Relaxed structures: P63/mmc AuSn(10-11) on Fm-3m Cu(100)

3 cells of AuSn(10-11) on 13 of Cu(100), with [01-1-1] along [015]; the film is strained by −1.0% and −4.4% in the plane and +4.1% along its normal. The learned potential PET-MAD placed the film on the substrate, for up to three pairs of terminations. DFT then relaxed up to 6 Å on each side of the interface, with the rest of the substrate held and the rest of the film rigid, and the same atoms of each slab alone.

The interface (24 Au, 91 Cu and 24 Sn atoms), relaxed in r2SCAN+rVV10:
139
Lattice="-7.5718 -5.0479 0 5.0479 -7.5718 0 0 0 38.4" pbc="T T F"
Cu -2.524 -10.097 7.473
Cu 0 -10.097 7.473
Cu -5.048 -7.573 7.473
Cu -2.524 -7.573 7.473
Cu 0 -7.573 7.473
Cu 2.524 -7.573 7.473
Cu -5.048 -5.049 7.473
Cu -2.524 -5.049 7.473
Cu 0 -5.049 7.473
Cu 2.524 -5.049 7.473
Cu -2.524 -2.525 7.473
Cu 0 -2.525 7.473
Cu 0 -0.001 7.473
Cu -1.263 -11.359 9.191
Cu -3.787 -8.835 9.191
Cu -1.263 -8.835 9.191
Cu 1.261 -8.835 9.191
Cu -6.31 -6.311 9.191
Cu -3.787 -6.311 9.191
Cu -1.263 -6.311 9.191
Cu 1.261 -6.311 9.191
Cu 3.785 -6.311 9.191
Cu -3.787 -3.787 9.191
Cu -1.263 -3.787 9.191
Cu 1.261 -3.787 9.191
Cu -1.263 -1.263 9.191
Cu -2.523 -10.095 10.968
Cu 0.001 -10.095 10.968
Cu -5.047 -7.571 10.968
Cu -2.523 -7.571 10.968
Cu 0.001 -7.571 10.968
Cu 2.525 -7.571 10.968
Cu -7.571 -5.047 10.968
Cu -5.047 -5.047 10.968
Cu -2.523 -5.047 10.968
Cu 0.001 -5.047 10.968
Cu 2.525 -5.047 10.968
Cu -2.523 -2.523 10.968
Cu 0.001 -2.523 10.968
Cu -1.262 -11.358 12.722
Cu -3.786 -8.834 12.722
Cu -1.262 -8.834 12.722
Cu 1.262 -8.834 12.722
Cu -6.31 -6.31 12.722
Cu -3.786 -6.31 12.722
Cu -1.262 -6.31 12.722
Cu 1.262 -6.31 12.722
Cu 3.786 -6.31 12.722
Cu -3.786 -3.786 12.722
Cu -1.262 -3.786 12.722
Cu 1.262 -3.786 12.722
Cu -1.262 -1.262 12.722
Cu -2.527 -10.1 14.484
Cu -0.002 -10.091 14.487
Cu -5.052 -7.579 14.493
Cu -2.513 -7.583 14.48
Cu 0.01 -7.574 14.492
Cu 2.529 -7.574 14.503
Cu 5.032 -7.576 14.503
Cu 2.525 -5.059 14.493
Cu -5.054 -5.045 14.503
Cu -2.511 -5.041 14.492
Cu 0.004 -5.05 14.489
Cu -2.514 -2.518 14.498
Cu -0.008 -2.526 14.492
Cu -3.779 -8.865 16.248
Cu -3.757 -6.326 16.203
Cu -3.781 -3.753 16.24
Cu -1.289 -11.34 16.258
Cu -1.26 -8.848 16.261
Cu 1.269 -8.841 16.27
Cu -6.344 -6.322 16.251
Cu -1.238 -6.323 16.255
Cu 1.273 -6.307 16.269
Cu 3.784 -6.309 16.3
Cu -1.242 -3.78 16.281
Cu 1.254 -3.796 16.262
Cu -1.272 -1.271 16.308
Cu -5.016 -7.561 17.933
Cu -5.03 -5.044 17.896
Cu -2.513 -7.558 18.01
Cu 0.023 -7.581 18.018
Cu -2.534 -5.091 17.953
Cu -2.511 -12.6 18.077
Cu -2.553 -10.106 18.093
Cu -0.008 -10.116 18.072
Cu 2.506 -7.538 18.05
Cu 0.018 -5.094 18.055
Cu 2.504 -5.029 18.089
Cu 0.021 -2.558 18.101
Cu -2.56 -2.546 18.085
Au -6.035 -6.224 19.939
Au -1.223 -8.746 19.993
Au -1.375 -4.068 20.014
Au -1.343 -1.207 20.029
Sn -4.019 -8.441 20.17
Sn -4.071 -4.117 20.15
Au 1.242 -4.984 20.435
Sn -2.642 -11.316 20.54
Sn 1.269 -7.715 20.501
Sn -1.536 -6.351 21.481
Sn 0.186 -2.638 21.844
Au -0.456 -10.591 22.114
Au -4.339 -6.545 22.149
Au 3.204 -5.129 22.447
Au 2.288 -9.29 22.564
Sn 0.067 -8.661 24.099
Sn -5.848 -5.254 24.052
Sn 0.994 -4.516 24.084
Au -1.31 -6.17 24.215
Au -2.25 -10.332 24.341
Sn -3.481 -7.875 24.446
Sn 3.226 -7.104 24.441
Au -0.564 -1.941 24.44
Sn -2.632 -3.821 24.543
Au 0.062 -10.887 25.905
Au -5.827 -7.522 25.905
Au 0.904 -6.681 25.905
Sn -2.276 -10.417 27.322
Sn -1.435 -6.211 27.322
Sn -0.593 -2.004 27.322
Au -3.618 -7.963 27.55
Au 3.112 -7.121 27.55
Au -2.777 -3.756 27.55
Sn 0.962 -8.879 27.74
Sn -4.927 -5.514 27.74
Sn 1.803 -4.673 27.74
Au -1.367 -8.41 29.151
Au -7.256 -5.045 29.151
Au -0.525 -4.203 29.151
Au 1.043 -8.874 30.609
Sn -3.684 -7.93 30.571
Sn 3.047 -7.088 30.571
Au -4.846 -5.509 30.609
Au 1.885 -4.668 30.609
Sn -2.842 -3.723 30.571
Sn -1.24 -10.612 30.981
Sn -0.399 -6.406 30.981
Sn 0.442 -2.199 30.981

The strained slab of P63/mmc AuSn(10-11) alone (24 Au and 24 Sn atoms), relaxed in r2SCAN+rVV10:
48
Lattice="-7.5718 -5.0479 0 5.0479 -7.5718 0 0 0 25.6" pbc="T T F"
Sn -4.216 -3.49 7.009
Sn 1.773 -6.822 7.457
Au -0.196 -8.62 7.64
Sn -4.482 -8.016 7.939
Au 4.269 -7.42 7.96
Au -5.639 -5.423 8.322
Au -1.943 -3.817 8.388
Sn -1.941 -10.316 8.696
Sn -1.224 -6.419 8.807
Au 0.887 -4.651 8.762
Sn 0.016 -2.128 9.13
Au 2.306 -8.735 9.629
Au -4.359 -3.456 9.978
Au -3.684 -6.342 10.085
Au -4.286 -9.846 10.158
Sn 0.174 -8.688 11.501
Au -1.254 -6.278 11.637
Sn -5.836 -5.451 11.602
Sn 0.914 -4.521 11.61
Au -2.053 -10.556 11.661
Sn 3.218 -7.176 11.8
Au -0.554 -2.038 11.837
Sn -2.526 -3.882 12.055
Sn -3.311 -8.104 12.185
Au -5.797 -7.578 13.397
Au 0.933 -6.736 13.397
Au -4.956 -3.371 13.397
Sn -2.247 -10.473 14.814
Sn -1.406 -6.266 14.814
Sn -0.564 -2.06 14.814
Au -3.589 -8.018 15.042
Au 3.141 -7.177 15.042
Au -2.748 -3.812 15.042
Sn 0.991 -8.935 15.232
Sn -4.898 -5.569 15.232
Sn 1.833 -4.728 15.232
Au -1.338 -8.465 16.643
Au -7.227 -5.1 16.643
Au -0.496 -4.259 16.643
Au 1.072 -8.93 18.102
Sn -3.654 -7.985 18.063
Sn 3.076 -7.144 18.063
Au -4.817 -5.565 18.102
Au 1.914 -4.723 18.102
Sn -2.813 -3.779 18.063
Sn -1.211 -10.668 18.473
Sn -0.37 -6.461 18.473
Sn 0.472 -2.255 18.473

The interface (24 Au, 91 Cu and 24 Sn atoms), relaxed in r2SCAN+rVV10:
139
Lattice="-7.5718 -5.0479 0 5.0479 -7.5718 0 0 0 38.4" pbc="T T F"
Cu -2.524 -10.097 7.354
Cu 0 -10.097 7.354
Cu -5.048 -7.573 7.354
Cu -2.524 -7.573 7.354
Cu 0 -7.573 7.354
Cu 2.524 -7.573 7.354
Cu -5.048 -5.049 7.354
Cu -2.524 -5.049 7.354
Cu 0 -5.049 7.354
Cu 2.524 -5.049 7.354
Cu -2.524 -2.525 7.354
Cu 0 -2.525 7.354
Cu 0 -0.001 7.354
Cu -1.263 -11.359 9.072
Cu -3.787 -8.835 9.072
Cu -1.263 -8.835 9.072
Cu 1.261 -8.835 9.072
Cu -6.31 -6.311 9.072
Cu -3.787 -6.311 9.072
Cu -1.263 -6.311 9.072
Cu 1.261 -6.311 9.072
Cu 3.785 -6.311 9.072
Cu -3.787 -3.787 9.072
Cu -1.263 -3.787 9.072
Cu 1.261 -3.787 9.072
Cu -1.263 -1.263 9.072
Cu -2.523 -10.095 10.85
Cu 0.001 -10.095 10.85
Cu -5.047 -7.571 10.85
Cu -2.523 -7.571 10.85
Cu 0.001 -7.571 10.85
Cu 2.525 -7.571 10.85
Cu -7.571 -5.047 10.85
Cu -5.047 -5.047 10.85
Cu -2.523 -5.047 10.85
Cu 0.001 -5.047 10.85
Cu 2.525 -5.047 10.85
Cu -2.523 -2.523 10.85
Cu 0.001 -2.523 10.85
Cu -1.262 -11.358 12.604
Cu -3.786 -8.834 12.604
Cu -1.262 -8.834 12.604
Cu 1.262 -8.834 12.604
Cu -6.31 -6.31 12.604
Cu -3.786 -6.31 12.604
Cu -1.262 -6.31 12.604
Cu 1.262 -6.31 12.604
Cu 3.786 -6.31 12.604
Cu -3.786 -3.786 12.604
Cu -1.262 -3.786 12.604
Cu 1.262 -3.786 12.604
Cu -1.262 -1.262 12.604
Cu -2.536 -10.094 14.373
Cu 0.003 -10.088 14.367
Cu -5.051 -7.575 14.372
Cu -2.525 -7.566 14.376
Cu 0.012 -7.562 14.386
Cu 2.514 -7.564 14.373
Cu -2.521 -5.055 14.371
Cu -5.045 -5.05 14.369
Cu 0.008 -5.046 14.386
Cu 2.51 -5.036 14.37
Cu -2.517 -2.525 14.369
Cu 0.001 -2.528 14.381
Cu -0.005 -0.003 14.374
Cu -1.262 -11.357 16.117
Cu -3.806 -8.821 16.146
Cu -1.26 -8.831 16.115
Cu -6.292 -6.319 16.139
Cu 3.749 -6.298 16.132
Cu -3.782 -3.783 16.121
Cu -1.258 -3.8 16.148
Cu -1.275 -1.251 16.136
Cu 1.284 -8.838 16.151
Cu -3.796 -6.317 16.155
Cu -1.253 -6.298 16.151
Cu 1.269 -6.28 16.19
Cu 1.262 -3.781 16.188
Cu -2.529 -12.606 17.846
Cu -2.54 -10.083 17.852
Cu 0 -10.103 17.897
Cu -2.495 -7.585 17.914
Cu 0.033 -7.597 17.863
Cu -2.569 -5.069 17.882
Cu -5.068 -5.029 17.922
Cu -2.484 -2.55 17.927
Cu -0.02 -2.492 17.879
Cu -5.011 -7.545 18.015
Cu 2.51 -7.543 17.984
Cu 2.513 -5.001 17.977
Cu -0.039 -5.041 18.053
Sn -1.508 -11.299 19.944
Au -1.14 -0.947 20.015
Sn 1.339 -9.565 20.134
Au -3.404 -8.884 20.085
Sn -1 -7.019 20.11
Sn 0.989 -3.127 20.123
Sn -4.035 -6.029 20.189
Au -1.858 -4.088 20.152
Sn 2.482 -6.086 20.372
Au -0.813 -9.293 21.793
Au -6.527 -5.853 21.755
Au 0.155 -5.172 21.808
Sn -3.129 -8.822 23.101
Sn 3.717 -8.044 23.097
Sn -2.198 -4.554 23.1
Au 1.482 -9.709 23.344
Au -4.346 -6.329 23.336
Au 2.355 -5.612 23.359
Sn 1.067 -3.082 23.645
Sn 0.145 -7.307 23.662
Sn -5.705 -3.902 23.663
Au -3.038 -11.01 24.984
Au -2.197 -6.803 24.984
Au -1.355 -2.597 24.984
Sn 1.333 -9.698 26.35
Sn -4.556 -6.333 26.35
Sn 2.174 -5.491 26.35
Au -0.835 -11.449 26.602
Au 0.006 -7.243 26.602
Au 0.847 -3.036 26.602
Sn -2.161 -8.996 26.828
Sn -1.32 -4.79 26.828
Sn -0.478 -0.583 26.828
Au -4.503 -8.532 28.227
Au 2.228 -7.691 28.227
Au -3.661 -4.325 28.227
Sn -0.99 -11.417 29.524
Sn -0.149 -7.21 29.524
Sn 0.692 -3.004 29.524
Au -2.284 -8.97 29.814
Au -1.443 -4.764 29.814
Au -0.602 -0.557 29.814
Sn -3.469 -6.546 30.189
Sn 3.262 -5.705 30.189
Sn -2.628 -2.34 30.189
Au 0.051 -9.442 31.158
Au -5.839 -6.077 31.158
Au 0.892 -5.235 31.158

The strained slab of P63/mmc AuSn(10-11) alone (24 Au and 24 Sn atoms), relaxed in r2SCAN+rVV10:
48
Lattice="-7.5718 -5.0479 0 5.0479 -7.5718 0 0 0 25.6" pbc="T T F"
Sn -1.757 -11.278 7.147
Sn -0.916 -7.072 7.147
Sn -0.075 -2.866 7.147
Sn 1.606 -9.77 7.646
Au -3.175 -8.814 7.624
Au 3.556 -7.972 7.624
Sn -4.282 -6.405 7.648
Sn 2.446 -5.563 7.644
Au -2.333 -4.607 7.624
Au -0.739 -9.291 8.942
Au -6.628 -5.926 8.941
Au 0.102 -5.085 8.943
Sn -3.046 -8.826 10.448
Sn 3.684 -7.985 10.447
Sn -2.205 -4.619 10.448
Au 1.497 -9.738 10.585
Au -4.393 -6.372 10.587
Au 2.339 -5.531 10.585
Sn 0.116 -7.274 10.759
Sn -5.774 -3.909 10.758
Sn 0.957 -3.068 10.759
Au -3.037 -11.01 12.248
Au -2.195 -6.804 12.248
Au -1.354 -2.597 12.248
Sn 1.334 -9.699 13.614
Sn -4.555 -6.333 13.614
Sn 2.176 -5.492 13.614
Au -0.834 -11.45 13.866
Au 0.007 -7.243 13.866
Au 0.849 -3.037 13.866
Sn -2.16 -8.997 14.093
Sn -1.319 -4.791 14.093
Sn -0.477 -0.584 14.093
Au -4.501 -8.533 15.491
Au 2.229 -7.691 15.491
Au -3.66 -4.326 15.491
Sn -0.989 -11.418 16.788
Sn -0.148 -7.211 16.788
Sn 0.694 -3.005 16.788
Au -2.283 -8.971 17.078
Au -1.441 -4.764 17.078
Au -0.6 -0.558 17.078
Sn -3.467 -6.547 17.454
Sn 3.263 -5.706 17.454
Sn -2.626 -2.34 17.454
Au 0.052 -9.443 18.422
Au -5.837 -6.077 18.422
Au 0.893 -5.236 18.422
